Relaxed structures from a DFT study of Cl on O's site in amorphous Ga-Zn oxide (Ga:Zn = 5:1)

They can include metastable forms and reference structures, such as a clean host or a free molecule. Learned potentials proposed many of the starting structures, and made any amorphous part.

A periodic cell (ClGa60O101Zn12, charge +1), relaxed in r2SCAN:
174
Lattice="12.7669 0 0 0 12.7669 0 0 0 12.7669" pbc="T T T"
O 10.913 3.935 0.066
O 0.741 5.195 0.11
Ga 3.749 7.089 0.088
O 12.229 12.13 0.107
O 7.579 0.515 0.316
O 0.545 2.222 0.341
O 12 9.192 0.257
Ga 5.903 9.804 0.359
Ga 11.809 1.087 0.562
Ga 7.189 2.29 0.643
Ga 1.199 8.979 0.592
Ga 1.251 11.798 0.736
O 2.677 0.257 0.767
Zn 10.923 10.843 0.804
O 10.551 6.525 0.875
O 5.934 3.943 0.983
O 4.639 8.578 0.965
O 2.862 3.091 1.167
O 7.574 9.802 1.173
O 8.043 6.074 1.319
Zn 4.421 12.489 1.318
O 2.988 6.074 1.395
Zn 8.287 11.833 1.401
Ga 1.758 1.637 1.704
Ga 11.445 7.994 1.694
Ga 4.56 2.941 1.795
O 0.538 7.617 1.768
Ga 11.125 3.649 1.878
Ga 1.026 5.831 1.895
O 1.625 10.287 1.913
O 11.049 1.819 2.135
O 0.596 0.166 2.189
O 5.215 1.299 2.17
Ga 6.664 5.254 2.221
O 10.145 9.38 2.187
O 7.858 2.218 2.419
O 12.56 4.442 2.603
Ga 9.605 6.168 2.601
O 10.077 11.983 2.603
O 5.265 6.386 2.735
Ga 8.149 8.893 2.697
O 9.72 4.35 2.834
Ga 4.857 8.179 2.782
Ga 3.62 5.426 3.026
O 4.384 11.283 2.954
O 7.184 12.104 3.058
Ga 6.694 1.075 3.29
O 11.152 7.071 3.307
Ga 2.772 10.449 3.335
O 4.397 3.793 3.433
O 6.306 9.093 3.389
O 1.867 5.202 3.452
Ga 10.437 0.773 3.575
O 1.543 2.143 3.609
O 8.44 7.257 3.59
Ga 6.008 10.88 3.733
O 7.009 4.373 3.802
O 3.427 8.754 3.809
Ga 10.269 10.532 3.789
Ga 8.581 3.317 3.898
Ga 0.917 0.395 3.951
Ga 0.745 3.837 4.159
O 8.677 9.668 4.416
O 11.98 0.406 4.63
O 1.92 11.706 4.551
O 9.197 1.634 4.655
Ga 11.89 7.959 4.724
O 11.771 9.84 4.668
O 6.258 1.801 4.937
Ga 5.562 3.619 4.901
O 0.757 7.382 5.086
O 11.985 3.116 5.156
Cl 3.808 6.042 5.315
Ga 8.731 7.97 5.365
O 10.031 11.593 5.446
O 9.136 4.172 5.527
O 6.546 11.052 5.5
Zn 3.681 8.441 5.749
O 10.472 7.533 5.922
O 1.379 4.484 5.994
O 3.769 10.362 6.139
Ga 8.389 10.987 6.083
Ga 12.165 1.455 6.177
O 4.13 2.689 6.189
Ga 10.7 3.756 6.284
Ga 11.691 10.975 6.269
Ga 2.193 11.255 6.346
Ga 1.278 6.282 6.392
O 7.504 7.054 6.392
O 6.217 4.374 6.465
Zn 8.612 1.359 6.642
Ga 5.545 1.588 6.706
O 1.188 1.707 6.705
Zn 8.026 5.155 6.673
Ga 2.425 3.103 6.787
Zn 5.569 6.104 6.845
O 0.773 10.15 6.765
Ga 5.309 11.03 6.826
O 8.467 9.35 7.05
O 5.088 8.013 7.114
O 10.604 2.032 7.232
O 12.254 12.558 7.185
O 2.461 7.692 7.251
O 8.167 12.32 7.389
O 5.058 12.739 7.446
Ga 10.983 6.83 7.54
O 10.994 5 7.585
Ga 6.844 8.467 7.648
O 7.03 2.042 7.68
O 0.018 7.089 7.723
O 2.496 12.389 7.725
Ga 0.943 8.691 7.83
O 11.065 10.196 7.84
Ga 0.944 0.397 8.287
O 6.104 10.19 8.26
O 2.52 3.775 8.486
O 8.146 4.902 8.609
O 4.76 5.827 8.614
Ga 3.775 7.392 8.606
Zn 6.657 3.66 8.655
Ga 9.612 9.373 8.707
O 9.86 7.494 8.83
Ga 3.973 12.547 9
Ga 10.999 1.554 9.083
Ga 7.512 11.915 9.068
O 0.062 1.713 9.238
O 7.173 7.63 9.248
Zn 10.813 4.489 9.417
Ga 11.647 11.19 9.359
Zn 1.066 3.325 9.637
Ga 3.627 4.759 9.628
O 1.246 8.903 9.644
O 0.609 11.706 9.587
Ga 8.526 6.337 9.676
O 8.441 10.412 9.677
O 10.564 12.644 9.739
O 3.362 1.234 9.803
O 2.516 6.321 9.756
O 3.491 10.892 9.762
O 9.985 2.816 9.902
O 4.511 8.383 9.961
Ga 5.206 10.118 9.987
O 5.76 11.99 10.012
O 5.274 3.736 10.159
O 10.966 9.753 10.26
O 12.493 4.406 10.394
Ga 1.8 10.547 10.386
O 7.915 0.31 10.491
Ga 1.325 7.298 10.682
Ga 6.015 7.44 10.734
Ga 4.231 2.322 10.919
O 9.936 5.518 10.985
O 2.784 3.599 11.13
O 12.329 7.059 11.192
O 7.457 6.211 11.297
Ga 9.502 12.725 11.335
O 6.379 9.278 11.392
Ga 11.178 8.465 11.48
Zn 8.417 9.774 11.549
Ga 6.367 0.075 11.687
Ga 9.698 3.066 11.71
Zn 6.303 4.616 11.75
O 4.94 6.273 11.763
O 9.395 8.141 11.822
Ga 11.856 5.313 11.886
O 5.422 1.651 12.116
O 10.319 1.352 12.219
O 7.957 3.384 12.15
O 2.216 7.892 12.202
O 1.608 10.487 12.177
Ga 8.988 6.42 12.467
O 9.368 11.267 12.451
Ga 1.661 3.654 12.584
O 5.434 11.519 12.759

A periodic cell (ClGa60O101Zn12, charge +1), relaxed in HSE06:
174
Lattice="12.7669 0 0 0 12.7669 0 0 0 12.7669" pbc="T T T"
O 5.448 11.523 -0.001
O 10.915 3.946 0.068
O 0.745 5.18 0.121
Ga 3.757 7.104 0.099
O 12.233 12.137 0.128
O 7.585 0.52 0.305
O 0.552 2.219 0.346
O 11.995 9.186 0.26
Ga 5.912 9.808 0.358
Ga 11.812 1.095 0.558
Ga 7.192 2.29 0.636
Ga 1.192 8.98 0.596
Ga 1.254 11.797 0.739
O 2.675 0.253 0.771
Zn 10.924 10.844 0.806
O 10.54 6.537 0.885
O 5.935 3.944 0.981
O 4.652 8.587 0.972
O 2.868 3.079 1.17
O 7.578 9.804 1.172
O 8.044 6.06 1.313
Zn 4.422 12.49 1.322
O 2.991 6.084 1.395
Zn 8.284 11.839 1.403
Ga 1.759 1.629 1.708
Ga 11.44 7.998 1.698
Ga 4.565 2.947 1.795
O 0.53 7.614 1.761
Ga 11.129 3.655 1.879
Ga 1.026 5.834 1.897
O 1.637 10.286 1.909
O 11.052 1.825 2.129
O 0.612 0.16 2.199
O 5.223 1.309 2.157
Ga 6.664 5.254 2.216
O 10.15 9.39 2.197
O 7.853 2.223 2.411
O 12.558 4.444 2.611
Ga 9.602 6.171 2.595
O 10.072 11.987 2.618
O 5.268 6.391 2.728
Ga 8.156 8.906 2.697
O 9.728 4.356 2.836
Ga 4.867 8.184 2.785
Ga 3.621 5.432 3.019
O 4.381 11.296 2.968
O 7.173 12.113 3.057
Ga 6.693 1.084 3.282
O 11.144 7.083 3.309
Ga 2.775 10.456 3.337
O 4.406 3.806 3.425
O 1.871 5.192 3.439
O 6.311 9.109 3.377
Ga 10.44 0.781 3.569
O 1.54 2.138 3.608
O 8.443 7.268 3.576
Ga 6.007 10.889 3.734
O 7.014 4.366 3.789
O 3.445 8.771 3.81
Ga 10.266 10.538 3.801
Ga 8.587 3.321 3.892
Ga 0.916 0.392 3.956
Ga 0.749 3.834 4.157
O 8.679 9.665 4.42
O 11.979 0.427 4.623
O 9.196 1.638 4.643
O 1.916 11.702 4.559
Ga 11.883 7.961 4.727
O 11.761 9.84 4.684
O 6.237 1.798 4.925
Ga 5.566 3.616 4.888
O 0.746 7.381 5.087
O 11.995 3.128 5.175
Cl 3.794 6.062 5.294
Ga 8.729 7.966 5.356
O 9.136 4.16 5.531
O 6.544 11.05 5.5
O 10.024 11.582 5.458
Zn 3.681 8.45 5.755
O 10.465 7.532 5.92
O 1.395 4.49 5.986
Ga 8.384 10.981 6.094
Ga 12.168 1.459 6.176
O 4.122 2.691 6.188
O 3.765 10.366 6.154
Ga 10.697 3.753 6.289
Ga 11.681 10.968 6.281
O 6.208 4.382 6.44
Ga 1.277 6.284 6.384
O 7.506 7.058 6.385
Ga 2.185 11.247 6.351
Zn 8.604 1.358 6.642
Ga 5.527 1.587 6.694
O 1.186 1.705 6.708
Zn 8.016 5.152 6.664
Ga 2.42 3.101 6.787
Zn 5.555 6.103 6.826
O 0.771 10.14 6.779
Ga 5.31 11.035 6.825
O 5.089 8.008 7.114
O 8.459 9.348 7.053
O 10.609 2.029 7.236
O 12.258 12.554 7.165
O 2.46 7.678 7.257
O 8.15 12.316 7.393
O 5.04 12.74 7.439
Ga 10.98 6.827 7.532
O 10.982 5.001 7.584
Ga 6.842 8.459 7.647
O 7.011 2.05 7.659
O 0.013 7.09 7.709
O 2.484 12.376 7.732
Ga 0.949 8.679 7.835
O 11.05 10.211 7.852
Ga 0.93 0.379 8.28
O 6.097 10.185 8.253
O 2.51 3.762 8.488
O 8.132 4.906 8.604
O 4.737 5.809 8.588
Ga 3.781 7.382 8.605
Zn 6.653 3.658 8.655
Ga 9.609 9.363 8.703
O 9.855 7.487 8.819
Ga 3.967 12.542 8.998
Ga 10.998 1.548 9.085
Ga 7.515 11.901 9.073
O 0.059 1.694 9.234
O 7.17 7.624 9.246
Zn 10.825 4.491 9.42
Ga 11.633 11.181 9.379
Ga 3.615 4.75 9.613
O 1.258 8.898 9.645
O 0.597 11.691 9.584
Zn 1.072 3.293 9.654
Ga 8.522 6.332 9.672
O 8.445 10.401 9.674
O 3.381 1.229 9.807
O 2.529 6.32 9.773
O 3.491 10.897 9.778
O 10.566 12.644 9.752
O 10.001 2.817 9.908
O 4.522 8.381 9.947
Ga 5.204 10.116 9.977
O 5.766 11.98 10.008
O 5.261 3.747 10.162
O 10.971 9.729 10.258
O 12.502 4.398 10.395
Ga 1.797 10.547 10.388
O 7.913 0.295 10.491
Ga 1.341 7.305 10.693
Ga 6.024 7.453 10.74
Ga 4.234 2.325 10.916
O 9.941 5.525 10.982
O 2.775 3.583 11.132
O 12.346 7.054 11.203
O 7.465 6.215 11.293
Ga 9.496 12.735 11.344
O 6.375 9.284 11.391
Ga 11.182 8.45 11.485
Zn 8.431 9.773 11.548
Ga 6.366 0.074 11.684
Ga 9.703 3.072 11.712
Zn 6.303 4.628 11.754
O 4.958 6.302 11.781
O 9.402 8.137 11.825
Ga 11.875 5.302 11.88
O 5.434 1.654 12.1
O 10.324 1.358 12.217
O 7.965 3.382 12.151
O 2.221 7.9 12.213
O 1.589 10.488 12.175
O 9.374 11.273 12.449
Ga 8.991 6.419 12.465
Ga 1.672 3.648 12.597

A periodic cell (Ga60O102Zn12), relaxed in r2SCAN:
174
Lattice="12.7669 0 0 0 12.7669 0 0 0 12.7669" pbc="T T T"
O 5.455 11.529 0.035
Ga 3.695 7.044 0.146
O 12.239 12.162 0.133
O 10.978 3.9 0.19
O 0.787 5.205 0.216
O 7.592 0.51 0.308
O 11.993 9.197 0.292
O 0.553 2.194 0.355
Ga 5.893 9.799 0.36
Ga 11.784 1.124 0.528
Ga 7.156 2.286 0.629
Ga 1.208 8.965 0.557
O 2.696 0.266 0.693
Ga 1.278 11.788 0.692
Zn 10.948 10.855 0.822
O 10.587 6.516 0.922
O 5.9 3.963 1.026
O 4.627 8.571 0.961
O 7.588 9.765 1.146
O 2.825 3.1 1.23
O 8.091 5.992 1.335
Zn 4.431 12.546 1.327
Zn 8.288 11.815 1.392
O 3.032 6.1 1.595
Ga 1.769 1.595 1.71
Ga 11.475 7.992 1.738
O 0.567 7.653 1.818
Ga 4.506 3.058 1.898
O 1.678 10.284 1.863
Ga 11.22 3.615 1.985
Ga 1.1 5.878 1.968
O 0.699 0.101 2.229
O 5.192 1.39 2.192
O 11.103 1.782 2.175
Ga 6.67 5.257 2.246
O 10.153 9.336 2.224
O 7.891 2.214 2.392
O 12.745 4.338 2.642
Ga 9.644 6.137 2.615
O 10.095 11.938 2.61
Ga 8.163 8.884 2.697
O 5.351 6.435 2.839
Ga 4.873 8.208 2.771
O 9.83 4.336 2.957
O 4.381 11.331 2.971
O 7.177 12.113 3.025
Ga 6.709 1.089 3.255
O 11.244 6.997 3.347
Ga 2.775 10.467 3.322
Ga 3.662 5.644 3.363
O 6.315 9.133 3.372
O 4.301 3.897 3.546
Ga 10.45 0.727 3.586
O 1.586 2.096 3.639
O 8.493 7.25 3.581
O 1.778 5.539 3.719
Ga 6.007 10.911 3.742
O 7.004 4.305 3.793
O 3.409 8.76 3.765
Ga 10.276 10.496 3.817
Ga 8.601 3.285 3.917
Ga 0.948 0.355 3.997
Ga 0.779 3.733 4.239
O 8.671 9.653 4.426
O 11.994 0.401 4.633
O 9.201 1.589 4.647
O 1.909 11.642 4.593
O 11.763 9.764 4.699
Ga 11.843 7.889 4.807
O 6.269 1.756 4.922
Ga 5.542 3.543 4.9
O 11.976 3.117 5.239
O 3.749 6.315 5.158
Ga 8.73 7.966 5.387
O 6.55 11.073 5.504
O 10.045 11.554 5.455
O 9.058 4.067 5.619
Ga 1.91 6.145 5.619
O 0.529 7.347 5.705
Zn 3.743 8.367 5.695
O 1.608 4.316 5.876
O 10.437 7.484 5.991
O 3.767 10.301 6.12
Ga 8.396 10.968 6.116
Ga 12.134 1.413 6.205
O 4.147 2.557 6.2
O 7.475 7.04 6.325
Ga 11.699 10.898 6.314
Ga 10.662 3.75 6.358
O 6.089 4.416 6.413
Ga 2.171 11.142 6.389
Zn 7.899 5.175 6.633
Zn 5.156 6.037 6.572
Zn 8.613 1.376 6.669
Ga 5.567 1.486 6.697
O 1.18 1.6 6.688
Ga 2.457 2.948 6.814
O 0.737 10.065 6.801
Ga 5.301 10.957 6.824
O 5.07 7.943 7.068
O 8.425 9.32 7.058
O 2.515 7.542 7.181
O 12.229 12.505 7.192
O 10.583 1.994 7.265
O 8.165 12.314 7.409
O 5.067 12.665 7.462
O 10.993 4.991 7.641
Ga 10.993 6.834 7.639
Ga 0.914 8.397 7.617
Ga 6.797 8.355 7.604
O 7.005 2.07 7.651
O 2.49 12.309 7.749
O 10.939 10.236 7.867
O 6.083 10.108 8.245
Ga 0.921 0.312 8.29
O 12.504 7.319 8.417
O 2.494 3.629 8.506
O 4.652 5.721 8.473
Zn 6.508 3.706 8.583
O 8.059 4.853 8.572
Ga 3.719 7.328 8.611
Ga 9.561 9.317 8.735
O 9.704 7.435 8.856
Ga 3.983 12.504 9.013
Ga 10.986 1.537 9.124
Ga 7.53 11.889 9.091
O 0.058 1.66 9.229
O 7.054 7.571 9.239
Ga 11.611 11.149 9.381
Zn 10.969 4.512 9.48
O 1.478 8.836 9.518
Ga 3.571 4.698 9.578
Ga 8.392 6.293 9.607
O 0.583 11.648 9.595
Zn 1.077 3.229 9.716
O 8.409 10.37 9.715
O 3.41 1.204 9.811
O 2.524 6.248 9.809
O 3.524 10.886 9.816
O 10.562 12.632 9.795
O 10.052 2.86 9.928
O 4.492 8.322 9.954
Ga 5.208 10.056 9.961
O 5.796 11.935 10.021
O 5.228 3.747 10.175
O 10.939 9.711 10.284
Ga 1.808 10.456 10.318
O 7.919 0.317 10.487
O 12.578 4.365 10.544
Ga 1.264 7.297 10.57
Ga 5.976 7.426 10.779
Ga 4.227 2.306 10.947
O 9.975 5.361 11.122
O 2.755 3.533 11.167
O 7.471 6.194 11.292
O 12.34 7.044 11.309
Ga 9.484 0.001 11.379
O 6.36 9.255 11.401
Ga 11.178 8.442 11.513
Zn 8.431 9.754 11.594
Ga 6.376 0.053 11.68
Ga 9.713 3.205 11.727
Zn 6.286 4.61 11.767
O 4.96 6.265 11.865
O 9.4 8.11 11.875
Ga 11.89 5.307 12.014
O 5.458 1.646 12.115
O 1.566 10.456 12.124
O 10.291 1.417 12.229
O 7.94 3.404 12.168
O 2.179 7.811 12.2
Ga 9.005 6.379 12.473
O 9.384 11.277 12.471
Ga 1.642 3.645 12.621

A periodic cell (Ga60O102Zn12), relaxed in HSE06:
174
Lattice="12.7669 0 0 0 12.7669 0 0 0 12.7669" pbc="T T T"
O 5.472 11.532 0.041
O 11.004 3.889 0.203
O 0.798 5.188 0.225
Ga 3.717 7.058 0.163
O 12.242 12.169 0.153
O 7.6 0.516 0.297
O 11.995 9.187 0.294
O 0.565 2.184 0.36
Ga 5.909 9.802 0.356
Ga 11.787 1.132 0.526
Ga 7.17 2.288 0.622
Ga 1.206 8.967 0.57
O 2.696 0.255 0.706
Ga 1.279 11.785 0.699
Zn 10.952 10.853 0.82
O 10.578 6.525 0.934
O 5.904 3.965 1.023
O 4.649 8.579 0.972
O 7.6 9.767 1.14
O 2.832 3.085 1.232
O 8.089 5.983 1.32
Zn 4.434 12.54 1.333
Zn 8.29 11.825 1.395
O 3.042 6.107 1.596
Ga 1.772 1.584 1.715
Ga 11.472 7.991 1.742
O 0.563 7.645 1.815
Ga 4.513 3.06 1.89
O 1.687 10.282 1.867
Ga 11.225 3.614 1.995
Ga 1.106 5.877 1.965
O 0.709 0.093 2.237
O 5.196 1.395 2.182
O 11.106 1.782 2.175
Ga 6.672 5.257 2.24
O 10.164 9.348 2.231
O 7.884 2.218 2.386
Ga 9.644 6.138 2.604
O 10.089 11.94 2.628
O 12.742 4.337 2.657
Ga 8.179 8.896 2.69
O 5.356 6.439 2.84
Ga 4.889 8.213 2.779
O 9.831 4.34 2.953
O 4.383 11.338 2.985
O 7.167 12.124 3.022
Ga 6.705 1.097 3.247
Ga 2.781 10.471 3.328
Ga 3.666 5.647 3.358
O 11.237 7.011 3.351
O 6.329 9.149 3.355
O 4.315 3.905 3.532
Ga 10.45 0.732 3.584
O 1.58 2.084 3.64
O 8.496 7.258 3.559
O 1.787 5.526 3.702
Ga 6.011 10.916 3.742
O 7.01 4.299 3.781
O 3.43 8.772 3.767
Ga 10.277 10.499 3.829
Ga 8.608 3.288 3.912
Ga 0.941 0.345 3.999
Ga 0.771 3.712 4.238
O 8.676 9.646 4.425
O 11.99 0.413 4.632
O 9.199 1.594 4.639
O 1.905 11.639 4.597
O 11.756 9.763 4.715
Ga 11.846 7.89 4.811
O 6.247 1.753 4.91
Ga 5.546 3.539 4.884
O 3.723 6.322 5.151
O 11.975 3.116 5.257
Ga 8.733 7.961 5.366
O 6.551 11.069 5.503
O 10.038 11.541 5.468
O 9.063 4.066 5.615
Ga 1.891 6.132 5.583
O 0.538 7.344 5.688
Zn 3.723 8.375 5.708
O 1.604 4.309 5.86
O 10.432 7.484 5.983
O 3.762 10.311 6.123
Ga 8.392 10.965 6.128
Ga 12.133 1.412 6.208
O 4.134 2.56 6.197
O 7.489 7.049 6.317
Ga 11.689 10.888 6.33
Ga 10.657 3.746 6.367
O 6.072 4.425 6.385
Ga 2.163 11.137 6.392
Zn 7.878 5.171 6.604
Zn 5.119 6.03 6.565
Zn 8.607 1.371 6.675
Ga 5.545 1.488 6.685
O 1.173 1.599 6.697
Ga 2.446 2.947 6.811
O 0.734 10.062 6.811
Ga 5.298 10.967 6.818
O 5.072 7.937 7.051
O 8.419 9.324 7.063
O 2.514 7.565 7.199
O 12.228 12.502 7.179
O 10.583 1.991 7.272
O 8.148 12.31 7.416
O 5.047 12.668 7.453
O 6.985 2.073 7.629
O 10.985 4.992 7.643
Ga 10.976 6.832 7.627
Ga 0.917 8.404 7.641
Ga 6.79 8.359 7.583
O 2.474 12.3 7.757
O 10.926 10.25 7.885
O 6.067 10.108 8.234
Ga 0.903 0.294 8.288
O 12.474 7.345 8.395
O 2.485 3.628 8.502
O 4.629 5.719 8.46
Zn 6.511 3.694 8.586
O 8.042 4.858 8.551
Ga 3.72 7.33 8.612
Ga 9.554 9.312 8.731
O 9.687 7.43 8.849
Ga 3.972 12.501 9.009
Ga 10.984 1.534 9.132
Ga 7.53 11.876 9.098
O 0.053 1.643 9.229
O 7.025 7.578 9.222
Ga 11.595 11.144 9.407
Zn 10.98 4.516 9.486
O 1.465 8.833 9.545
Ga 3.559 4.696 9.566
Ga 8.35 6.31 9.563
O 0.569 11.634 9.596
Zn 1.084 3.2 9.725
O 8.405 10.358 9.715
O 3.43 1.205 9.809
O 2.536 6.25 9.83
O 3.519 10.891 9.827
O 10.56 12.636 9.81
O 10.064 2.862 9.935
O 4.492 8.326 9.947
Ga 5.204 10.059 9.951
O 5.797 11.928 10.017
O 5.22 3.759 10.172
O 10.933 9.696 10.292
Ga 1.804 10.459 10.328
O 7.915 0.303 10.489
O 12.59 4.352 10.542
Ga 1.295 7.303 10.607
Ga 5.977 7.444 10.781
Ga 4.235 2.312 10.94
O 2.753 3.519 11.169
O 10.009 5.338 11.16
O 7.49 6.199 11.264
O 12.361 7.034 11.317
Ga 9.475 0.017 11.392
O 6.356 9.259 11.397
Ga 11.192 8.425 11.513
Zn 8.458 9.752 11.595
Ga 6.374 0.055 11.677
Ga 9.73 3.224 11.732
Zn 6.299 4.621 11.767
O 4.987 6.292 11.883
O 9.415 8.1 11.875
Ga 11.909 5.287 12.009
O 5.471 1.652 12.098
O 1.557 10.456 12.132
O 10.297 1.426 12.227
O 7.954 3.409 12.171
O 2.197 7.82 12.225
Ga 9.015 6.373 12.463
O 9.391 11.288 12.472
Ga 1.654 3.633 12.63

A periodic cell (ClGa60O101Zn12, charge -1), relaxed in r2SCAN:
174
Lattice="12.7669 0 0 0 12.7669 0 0 0 12.7669" pbc="T T T"
O 12.243 12.077 0
O 10.89 3.905 0.13
O 0.722 5.149 0.145
Ga 3.728 7.08 0.07
O 12.183 9.164 0.122
O 5.414 11.505 0.06
O 0.529 2.18 0.338
O 7.549 0.48 0.371
Ga 1.338 8.996 0.477
Ga 5.792 9.751 0.465
Ga 11.819 0.998 0.599
Ga 7.092 2.268 0.633
Ga 1.279 11.769 0.661
O 2.695 0.238 0.785
O 10.831 6.527 0.832
Zn 11.001 10.768 0.76
O 5.935 4.068 0.97
O 4.395 8.632 1.045
O 2.826 3.056 1.173
O 8.498 5.653 1.252
O 3.09 5.821 1.266
O 7.405 9.759 1.422
Zn 4.472 12.581 1.377
Zn 8.211 11.727 1.462
Ga 1.761 1.581 1.68
O 0.754 7.649 1.733
Ga 11.684 8.018 1.673
Ga 4.51 3.19 1.836
Ga 1.173 5.848 1.81
Ga 11.234 3.567 1.902
O 1.625 10.303 1.855
O 0.516 0.113 2.096
O 5.239 1.519 2.117
Ga 6.881 5.367 2.084
O 6.374 7.118 2.059
O 10.574 9.436 2.145
O 11.075 1.747 2.188
O 7.89 2.271 2.385
O 0.04 4.255 2.583
Ga 9.858 6.114 2.579
O 9.938 11.939 2.613
Ga 7.566 8.465 2.797
Ga 4.708 7.969 2.887
O 4.325 11.376 2.983
O 7.042 12.163 3.05
O 10.011 4.319 3.054
Ga 3.718 5.868 3.1
Ga 6.695 1.157 3.276
O 11.422 6.993 3.302
Ga 2.744 10.452 3.313
O 4.353 4.104 3.443
O 1.899 5.717 3.526
Ga 10.331 0.685 3.59
O 1.536 1.943 3.599
O 8.65 7.12 3.6
O 7.071 4.454 3.692
O 5.995 9.071 3.706
Ga 10.165 10.406 3.715
Ga 5.926 10.907 3.784
Ga 0.803 0.217 3.874
Ga 8.628 3.336 3.871
O 3.236 8.816 3.944
Ga 0.533 3.42 4.148
O 8.589 9.53 4.321
O 1.836 11.642 4.543
O 11.909 0.306 4.62
O 9.097 1.579 4.641
O 11.699 9.808 4.696
Ga 5.615 3.766 4.78
Ga 11.851 7.974 4.773
O 6.211 1.935 4.889
O 11.758 2.937 5.125
Ga 1.472 6.006 5.269
Ga 8.791 7.93 5.356
O 9.975 11.534 5.391
O 6.59 11.192 5.518
O 9.052 4.041 5.609
O 1.254 4.215 5.665
O 0.575 7.471 5.662
Zn 3.784 8.605 5.787
Cl 3.571 5.84 5.904
O 10.497 7.468 5.971
O 3.863 10.571 6.06
Ga 8.379 11.015 6.116
Ga 12.045 1.348 6.192
O 4.038 2.67 6.158
Ga 11.652 10.936 6.26
Ga 2.183 11.21 6.349
Ga 10.637 3.712 6.367
O 6.152 4.471 6.365
O 7.609 7.032 6.43
Zn 8.572 1.378 6.647
O 1.059 1.699 6.71
Ga 5.502 1.709 6.671
Ga 2.35 3.046 6.737
Zn 7.997 5.13 6.699
O 0.709 10.188 6.769
Ga 5.366 11.154 6.858
Zn 5.655 6.177 6.963
O 5.224 8.063 7.006
O 8.483 9.379 7.051
O 12.16 12.529 7.222
O 10.536 1.993 7.295
O 2.681 8.229 7.375
O 8.192 12.346 7.448
O 5.094 0.088 7.497
O 7.008 2.129 7.636
O 11.002 4.975 7.621
Ga 11.063 6.835 7.625
Ga 6.894 8.523 7.646
Ga 0.928 8.581 7.69
O 2.462 12.439 7.675
O 10.99 10.234 7.844
Ga 0.888 0.388 8.272
O 12.648 7.255 8.288
O 6.127 10.252 8.273
O 2.471 3.788 8.417
O 8.098 4.888 8.64
O 4.81 5.95 8.711
Ga 3.739 7.491 8.653
Ga 9.612 9.351 8.739
Zn 6.717 3.587 8.823
O 9.785 7.47 8.828
Ga 3.92 12.605 8.95
Ga 10.969 1.524 9.149
Ga 7.533 11.902 9.118
O 0.035 1.713 9.247
O 7.157 7.657 9.255
Ga 11.654 11.164 9.353
Zn 10.895 4.473 9.475
Ga 3.605 4.796 9.541
Zn 1.071 3.314 9.639
O 1.242 8.967 9.617
O 0.602 11.732 9.587
O 2.506 6.341 9.686
Ga 8.498 6.342 9.674
O 8.42 10.373 9.714
O 3.515 10.942 9.68
O 3.335 1.258 9.826
O 10.569 12.612 9.806
O 9.991 2.819 9.959
O 4.541 8.449 10
Ga 5.213 10.168 10.006
O 5.787 11.995 10.069
O 5.245 3.751 10.151
O 10.941 9.741 10.258
Ga 1.832 10.547 10.309
O 7.941 0.299 10.538
O 12.517 4.33 10.515
Ga 1.231 7.326 10.507
Ga 6.022 7.478 10.754
Ga 4.223 2.342 10.932
O 9.961 5.485 10.993
O 2.767 3.606 11.112
O 12.313 7 11.165
O 7.498 6.248 11.329
Ga 9.504 12.668 11.406
Ga 11.232 8.442 11.454
O 6.384 9.279 11.495
Zn 8.393 9.723 11.58
Ga 6.367 0.033 11.734
Ga 9.672 3.027 11.774
Zn 6.296 4.677 11.767
O 4.965 6.303 11.76
O 9.456 8.145 11.904
Ga 11.841 5.327 11.97
O 5.438 1.651 12.099
O 7.895 3.311 12.098
O 2.202 7.805 12.093
O 1.787 10.522 12.116
O 10.308 1.311 12.28
Ga 9.107 6.397 12.452
O 9.34 11.197 12.509
Ga 1.642 3.623 12.571
